Relaxed point defects in ZnSe (F-43m)

Each is one defect in a periodic cell, named by the atoms that it adds and removes. Nearby atoms may have rearranged, and its site needn't be the most stable one. Unless it was free, the lattice is the bulk crystal's, which may come from another functional.

One Se vacancy (Se31Zn32), relaxed in HSE06:
63
Lattice="0 11.4043 0 -11.4043 0 0 0 0 11.4043" pbc="T T T"
Zn -5.674 0.022 0.022
Zn -0.046 5.708 0.033
Zn -2.818 8.599 0.014
Zn -11.247 0.467 0.467
Se -4.252 1.426 1.426
Se -1.397 4.214 1.423
Se -7.13 4.286 1.441
Se -9.991 7.128 1.426
Se -4.248 7.128 1.426
Se -7.13 9.97 1.41
Se -1.397 10.042 1.428
Zn -11.247 2.384 2.384
Zn -5.674 2.83 2.83
Zn -2.818 5.657 2.837
Zn -0.046 8.548 2.818
Zn -8.625 5.67 2.883
Zn -5.7 8.514 2.856
Zn -2.856 11.365 2.891
Zn -8.386 11.197 3.058
Se -10.06 4.12 4.12
Se -1.397 1.423 4.214
Se -7.13 1.441 4.286
Se -4.286 4.269 4.269
Se -7.162 7.108 4.273
Se -1.425 7.111 4.273
Se -10.023 9.958 4.298
Se -4.309 9.956 4.3
Zn -11.381 5.624 5.624
Zn -0.046 0.033 5.708
Zn -2.818 2.837 5.657
Zn -8.625 2.883 5.67
Zn -5.715 5.697 5.697
Zn -8.572 8.526 5.73
Zn -2.844 8.542 5.713
Zn -5.7 11.4 5.741
Se -9.991 1.426 7.128
Se -4.248 1.426 7.128
Se -7.162 4.273 7.108
Se -1.425 4.273 7.111
Se -10.028 7.128 7.128
Se -4.293 7.128 7.128
Se -7.162 9.983 7.147
Se -1.425 9.982 7.145
Zn -0.046 2.818 8.548
Zn -5.7 2.856 8.514
Zn -8.572 5.73 8.526
Zn -2.844 5.713 8.542
Zn -2.818 0.014 8.599
Zn -11.381 8.632 8.632
Zn -5.715 8.558 8.558
Zn -8.625 11.373 8.586
Se -7.13 1.41 9.97
Se -1.397 1.428 10.042
Se -10.023 4.298 9.958
Se -4.309 4.3 9.956
Se -7.162 7.147 9.983
Se -1.425 7.145 9.982
Se -4.286 9.986 9.986
Se -10.06 10.136 10.136
Zn -8.386 3.058 11.197
Zn -2.856 2.891 11.365
Zn -5.7 5.741 11.4
Zn -8.625 8.586 11.373
